Relaxed surfaces of MgZr8C6Pb3 (P63/mcm)

Miller indices refer to the conventional cell with roughly a = 5.9 Å, c = 20.2 Å. A slab's termination, or an adsorbate's site, needn't be the most stable one. Unless it was free, the lattice is the bulk crystal's, which may come from another functional.

A (0001) slab (12 C, 2 Mg, 6 Pb and 16 Zr atoms), relaxed in r2SCAN with the first 15 atoms held:
36
Lattice="5.8772 0 0 -2.9386 5.0898 0 0 0 32.7016" pbc="T T F"
Mg 0 0 12.559
Zr 2.939 1.697 12.559
Zr 0 3.393 12.559
C 3.883 0 13.99
C 0.997 1.727 13.99
C -1.941 3.363 13.99
Zr 1.92 0 15.084
Zr -0.96 1.663 15.084
Zr 1.978 3.427 15.084
Pb 0 0 17.618
Pb 2.939 1.697 17.618
Pb 0 3.393 17.618
Zr 1.92 0 20.152
Zr -0.96 1.663 20.152
Zr 1.978 3.427 20.152
Pb 0 0 7.165
Pb 2.939 1.697 7.324
Pb 0 3.393 7.324
Zr 3.96 0 10.024
Zr 0.959 1.66 10.024
Zr -1.98 3.43 10.024
C 2.01 0 11.124
C -1.005 1.741 11.124
C 1.933 3.349 11.124
C 3.883 0 21.253
C 0.997 1.727 21.253
C -1.941 3.363 21.253
Mg 0 0 22.657
Zr 2.939 1.697 22.669
Zr 0 3.393 22.669
C 1.994 0 24.154
C -0.997 1.727 24.154
C 1.942 3.363 24.154
Zr 3.97 0 25.164
Zr 0.953 1.651 25.164
Zr -1.985 3.438 25.164

A (11-20) slab (48 C, 8 Mg, 24 Pb and 64 Zr atoms), relaxed in r2SCAN with the first 72 atoms held:
144
Lattice="10.1796 0 0 0 20.2359 0 0 0 29.693" pbc="T T F"
C 1.727 1.431 12.38
C 5.09 1.431 12.433
C 8.452 1.431 12.38
C 1.727 8.687 12.38
C 5.09 8.687 12.433
C 8.452 8.687 12.38
Zr 1.663 12.643 12.417
Zr 5.09 12.643 12.359
Zr 8.516 12.643 12.417
Zr 1.663 17.711 12.417
Zr 5.09 17.711 12.359
Zr 8.516 17.711 12.417
Mg 0 0 13.377
Zr 3.393 0 13.377
Zr 6.786 0 13.377
Pb 0 5.059 13.377
Pb 3.393 5.059 13.377
Pb 6.786 5.059 13.377
Mg 0 10.118 13.377
Zr 3.393 10.118 13.377
Zr 6.786 10.118 13.377
Pb 0 15.177 13.377
Pb 3.393 15.177 13.377
Pb 6.786 15.177 13.377
Zr 1.663 2.525 14.337
Zr 8.516 2.525 14.337
Zr 1.663 7.593 14.337
Zr 8.516 7.593 14.337
C 5.09 11.549 14.321
C 5.09 18.805 14.321
Zr 5.09 2.525 14.395
Zr 5.09 7.593 14.395
C 1.727 11.549 14.374
C 8.452 11.549 14.374
C 1.727 18.805 14.374
C 8.452 18.805 14.374
C 3.363 1.431 15.319
C 6.817 1.431 15.319
C 3.363 8.687 15.319
C 6.817 8.687 15.319
Zr 0 12.643 15.298
Zr 0 17.711 15.298
C 0 1.431 15.372
C 0 8.687 15.372
Zr 3.427 12.643 15.356
Zr 6.753 12.643 15.356
Zr 3.427 17.711 15.356
Zr 6.753 17.711 15.356
Zr 1.697 0 16.316
Mg 5.09 0 16.316
Zr 8.483 0 16.316
Pb 1.697 5.059 16.316
Pb 5.09 5.059 16.316
Pb 8.483 5.059 16.316
Zr 1.697 10.118 16.316
Mg 5.09 10.118 16.316
Zr 8.483 10.118 16.316
Pb 1.697 15.177 16.316
Pb 5.09 15.177 16.316
Pb 8.483 15.177 16.316
Zr 0 2.525 17.334
Zr 3.427 2.525 17.276
Zr 6.753 2.525 17.276
Zr 0 7.593 17.334
Zr 3.427 7.593 17.276
Zr 6.753 7.593 17.276
C 0 11.549 17.26
C 3.363 11.549 17.313
C 6.817 11.549 17.313
C 0 18.805 17.26
C 3.363 18.805 17.313
C 6.817 18.805 17.313
Pb 0 5.059 7.337
Pb 3.375 5.059 7.376
Pb 6.804 5.059 7.376
Zr 5.09 2.477 8.613
Zr 1.664 2.573 8.632
Zr 8.516 2.573 8.632
Zr 1.664 7.545 8.632
Zr 8.516 7.545 8.632
Zr 5.09 7.641 8.613
C 0 1.381 9.466
C 3.346 1.49 9.459
C 6.834 1.49 9.459
C 3.346 8.628 9.459
C 6.834 8.628 9.459
C 0 8.737 9.466
Pb 5.09 5.059 10.285
Pb 1.707 5.059 10.381
Pb 8.473 5.059 10.381
Zr 1.668 0.046 10.615
Mg 5.09 0.001 10.617
Zr 8.512 0.046 10.615
Zr 1.668 10.072 10.615
Mg 5.09 10.117 10.617
Zr 8.512 10.072 10.615
Zr 3.443 2.566 11.434
Zr 6.737 2.566 11.434
Zr 3.443 7.552 11.434
Zr 6.737 7.552 11.434
C 0 11.493 11.426
C 0 18.861 11.426
Zr 0 2.595 11.482
Zr 0 7.523 11.482
C 3.33 11.545 11.522
C 6.85 11.545 11.522
C 3.33 18.809 11.522
C 6.85 18.809 11.522
C 1.76 1.427 18.171
C 8.42 1.427 18.171
C 1.76 8.691 18.171
C 8.42 8.691 18.171
Zr 5.09 12.713 18.211
Zr 5.09 17.641 18.211
C 5.09 1.375 18.267
C 5.09 8.743 18.267
Zr 1.647 12.684 18.259
Zr 8.533 12.684 18.259
Zr 1.647 17.67 18.259
Zr 8.533 17.67 18.259
Mg 0 -0.001 19.076
Mg 0 10.119 19.076
Zr 3.422 10.164 19.078
Zr 6.758 10.164 19.078
Zr 3.422 20.19 19.078
Zr 6.758 20.19 19.078
Pb 3.383 15.177 19.312
Pb 6.797 15.177 19.312
Pb 0 15.177 19.408
C 5.09 11.499 20.227
C 1.744 11.608 20.234
C 8.436 11.608 20.234
C 1.744 18.746 20.234
C 8.436 18.746 20.234
C 5.09 18.855 20.227
Zr 0 12.595 21.08
Zr 3.426 12.691 21.061
Zr 6.753 12.691 21.061
Zr 3.426 17.663 21.061
Zr 6.753 17.663 21.061
Zr 0 17.759 21.08
Pb 1.715 15.177 22.317
Pb 8.465 15.177 22.317
Pb 5.09 15.177 22.356

A (11-21) slab (48 C, 8 Mg, 24 Pb and 64 Zr atoms), relaxed in r2SCAN with the first 81 atoms held:
144
Lattice="10.1796 0 0 5.0898 20.4481 0 0 0 29.6801" pbc="T T F"
Zr 3.427 6.954 11.723
Zr 6.753 6.954 11.723
C 1.727 0.715 11.808
C 8.452 0.715 11.808
Zr 10.18 6.946 11.78
C 5.09 0.707 11.86
Pb 5.09 14.597 11.862
Pb 8.483 14.597 11.862
Pb 11.876 14.597 11.862
C 3.363 10.863 12.328
C 6.817 10.863 12.328
C 10.18 10.871 12.275
Mg 5.09 19.604 12.589
Zr 8.483 19.604 12.589
Zr 11.876 19.604 12.589
C 5.09 7.888 12.903
C 8.452 7.896 12.851
C 11.907 7.896 12.851
Pb 3.393 4.162 13.316
Pb 6.786 4.162 13.316
Pb 10.18 4.162 13.316
C 10.18 18.052 13.318
Zr 5.09 11.813 13.398
C 6.817 18.044 13.37
C 13.542 18.044 13.37
Zr 8.516 11.805 13.456
Zr 11.843 11.805 13.456
Zr 1.663 1.516 13.902
Zr 8.516 1.516 13.902
Zr 5.09 1.508 13.96
Zr 3.393 9.168 14.043
Zr 6.786 9.168 14.043
Mg 10.18 9.168 14.043
Zr 5.09 16.829 14.127
Zr 8.516 16.821 14.184
Zr 11.843 16.821 14.184
Zr 1.663 6.532 14.631
Zr 8.516 6.532 14.631
C 3.363 0.292 14.716
C 6.817 0.292 14.716
Zr 5.09 6.524 14.688
C 10.18 0.285 14.769
Pb 6.786 14.175 14.77
Pb 10.18 14.175 14.77
Pb 13.573 14.175 14.77
C 5.09 10.449 15.183
C 8.452 10.441 15.236
C 11.907 10.441 15.236
Zr 6.786 19.181 15.497
Mg 10.18 19.181 15.497
Zr 13.573 19.181 15.497
C 3.363 7.473 15.759
C 6.817 7.473 15.759
C 10.18 7.466 15.811
Pb 1.697 3.74 16.224
Pb 5.09 3.74 16.224
Pb 8.483 3.74 16.224
C 5.09 17.63 16.226
Zr 10.18 11.391 16.307
C 8.452 17.622 16.279
C 11.907 17.622 16.279
Zr 3.427 11.382 16.364
Zr 6.753 11.382 16.364
Zr 3.427 1.094 16.81
Zr 6.753 1.094 16.81
Zr 10.18 1.085 16.868
Mg 5.09 8.746 16.951
Zr 8.483 8.746 16.951
Zr 11.876 8.746 16.951
Zr 10.18 16.407 17.035
Zr 6.753 16.398 17.092
Zr 13.606 16.398 17.092
Zr 3.427 6.11 17.539
Zr 6.753 6.11 17.539
Zr 10.18 6.101 17.596
C 6.817 20.318 17.624
C 13.542 20.318 17.624
Pb 5.09 13.752 17.678
Pb 8.483 13.752 17.678
Pb 11.876 13.752 17.678
C 10.18 20.31 17.677
Pb 10.18 5.058 7.335
Pb 3.377 5.051 7.368
Pb 6.803 5.051 7.368
Zr 5.09 2.327 8.234
Zr 1.667 2.418 8.265
Zr 8.513 2.418 8.265
C 10.18 1.123 8.918
C 3.347 1.225 8.926
C 6.833 1.225 8.926
Zr 8.515 7.339 8.955
Zr 11.844 7.339 8.955
Zr 5.09 7.423 8.954
Mg 10.18 20.034 9.849
C 3.345 8.285 9.928
C 6.834 8.285 9.928
Zr 6.76 20.072 9.852
Zr 13.6 20.072 9.852
C 10.18 8.385 9.959
Pb 5.09 4.633 10.261
Pb 1.7 4.623 10.352
Pb 8.479 4.623 10.352
C 5.09 18.56 10.446
C 8.417 18.497 10.537
C 11.943 18.497 10.537
Zr 3.444 1.987 11.039
Zr 6.736 1.987 11.039
Zr 10.18 2.007 11.09
Zr 10.18 17.303 11.195
Mg 5.09 9.613 11.291
Zr 8.496 9.573 11.289
Zr 11.863 9.573 11.289
Zr 6.751 17.281 11.271
Zr 13.608 17.281 11.271
C 3.342 10.02 18.124
C 6.838 10.02 18.124
C 10.18 10.078 18.073
Zr 8.502 18.767 18.247
Zr 11.858 18.767 18.247
Mg 5.09 18.812 18.254
C 8.426 7.07 18.576
C 11.933 7.07 18.576
C 5.09 7.097 18.667
Zr 5.09 11.066 19.196
C 6.838 17.132 19.208
C 13.521 17.132 19.208
C 10.18 17.24 19.197
Zr 8.527 11.05 19.26
Zr 11.832 11.05 19.26
Mg 10.18 8.349 19.643
Zr 3.43 8.398 19.657
Zr 6.749 8.398 19.657
Zr 5.09 16.034 19.878
Zr 8.522 15.95 19.854
Zr 11.837 15.95 19.854
Pb 3.381 13.451 20.943
Pb 6.798 13.451 20.943
C 5.09 9.525 20.975
C 8.428 9.635 21.034
C 11.932 9.635 21.034
Pb 10.18 13.396 21.24
Zr 10.18 10.465 21.92
Zr 3.452 10.592 21.9
Zr 6.728 10.592 21.9

A (11-22) slab (48 C, 8 Mg, 24 Pb and 64 Zr atoms), relaxed in r2SCAN with the first 60 atoms held:
144
Lattice="10.1796 0 0 0 21.0721 0 0 0 28.674" pbc="T T F"
Zr 3.427 1.337 11.73
Zr 6.753 1.337 11.73
Zr 0 1.321 11.786
C 1.727 0.013 12.367
C 5.09 -0.002 12.418
C 8.452 0.013 12.367
Zr 0 11.605 12.652
Zr 3.427 11.589 12.708
Zr 6.753 11.589 12.708
Zr 1.697 8.897 12.926
Mg 5.09 8.897 12.926
Zr 8.483 8.897 12.926
Mg 0 19.433 12.926
Zr 3.393 19.433 12.926
Zr 6.786 19.433 12.926
Zr 3.427 6.205 13.144
Zr 6.753 6.205 13.144
Zr 0 6.188 13.2
C 5.09 17.796 13.434
C 1.727 17.781 13.485
C 8.452 17.781 13.485
Zr 0 16.473 14.066
Zr 3.427 16.457 14.122
Zr 6.753 16.457 14.122
C 0 10.007 14.232
Pb 0 3.219 14.337
Pb 3.393 3.219 14.337
Pb 6.786 3.219 14.337
C 3.363 9.993 14.283
C 6.817 9.993 14.283
Pb 1.697 13.755 14.337
Pb 5.09 13.755 14.337
Pb 8.483 13.755 14.337
C 1.727 6.981 14.391
C 5.09 6.967 14.442
C 8.452 6.981 14.391
Zr 1.663 0.517 14.552
Zr 5.09 0.501 14.608
Zr 8.516 0.517 14.552
C 0 20.251 15.24
C 3.363 20.265 15.189
C 6.817 20.265 15.189
Zr 1.663 10.77 15.53
Zr 5.09 10.786 15.474
Zr 8.516 10.77 15.53
Mg 0 8.077 15.748
Zr 3.393 8.077 15.748
Zr 6.786 8.077 15.748
Zr 1.697 18.613 15.748
Mg 5.09 18.613 15.748
Zr 8.483 18.613 15.748
Zr 1.663 5.385 15.966
Zr 5.09 5.369 16.022
Zr 8.516 5.385 15.966
C 0 16.976 16.256
C 3.363 16.961 16.307
C 6.817 16.961 16.307
Zr 1.663 15.637 16.944
Zr 8.516 15.637 16.944
Zr 5.09 15.653 16.888
Zr 3.449 7.758 7.759
Zr 6.731 7.758 7.759
Zr 0 7.874 7.756
Pb 0 4.873 8.034
Pb 3.38 4.789 8.254
Pb 6.799 4.789 8.254
C 1.749 8.578 8.749
C 8.431 8.578 8.749
C 5.09 8.678 8.825
Zr 1.662 2.15 9.04
Zr 5.09 2.06 8.993
Zr 8.518 2.15 9.04
C 0 0.791 9.526
C 3.345 0.89 9.532
C 6.834 0.89 9.532
Zr 1.653 6.938 10.311
Zr 8.526 6.938 10.311
Zr 3.429 9.619 10.298
Zr 6.75 9.619 10.298
Mg 0 9.664 10.313
Zr 1.67 20.232 10.267
Mg 5.09 20.196 10.264
Zr 8.51 20.232 10.267
Zr 5.09 6.914 10.369
C 3.326 18.599 10.74
C 6.854 18.599 10.74
C 0 18.67 10.652
Zr 5.09 17.323 11.233
Zr 1.66 17.288 11.305
Zr 8.519 17.288 11.305
Pb 5.09 4.049 11.362
Pb 1.695 4.053 11.419
Pb 8.485 4.053 11.419
Pb 0 14.485 11.38
Pb 3.393 14.521 11.437
Pb 6.787 14.521 11.437
C 5.09 10.715 11.469
C 0 7.723 11.63
C 3.342 7.788 11.581
C 6.837 7.788 11.581
C 1.76 10.725 11.56
C 8.419 10.725 11.56
C 5.09 9.251 17.044
C 3.33 6.249 17.114
C 6.85 6.249 17.114
C 1.748 9.186 17.093
C 8.432 9.186 17.093
Pb 1.697 2.453 17.237
Pb 8.483 2.453 17.237
C 0 6.259 17.205
Pb 5.09 2.489 17.294
Pb 0 12.925 17.312
Pb 3.395 12.921 17.255
Pb 6.785 12.921 17.255
Zr 0 20.723 17.441
Zr 3.429 20.758 17.369
Zr 6.75 20.758 17.369
C 1.764 19.447 17.934
C 8.416 19.447 17.934
C 5.09 19.377 18.022
Zr 0 10.06 18.305
Mg 5.09 7.31 18.361
Zr 1.66 7.355 18.376
Zr 8.519 7.355 18.376
Zr 3.437 10.036 18.363
Zr 6.743 10.036 18.363
Mg 0 17.85 18.41
Zr 3.42 17.814 18.407
Zr 6.759 17.814 18.407
C 1.744 16.084 19.142
C 8.435 16.084 19.142
C 5.09 16.183 19.148
Zr 3.428 14.824 19.634
Zr 6.752 14.824 19.634
Zr 0 14.914 19.681
C 0 8.296 19.849
C 3.341 8.396 19.925
C 6.839 8.396 19.925
Pb 1.709 12.185 20.42
Pb 8.47 12.185 20.42
Pb 5.09 12.101 20.64
Zr 5.09 9.1 20.918
Zr 1.641 9.216 20.915
Zr 8.538 9.216 20.915
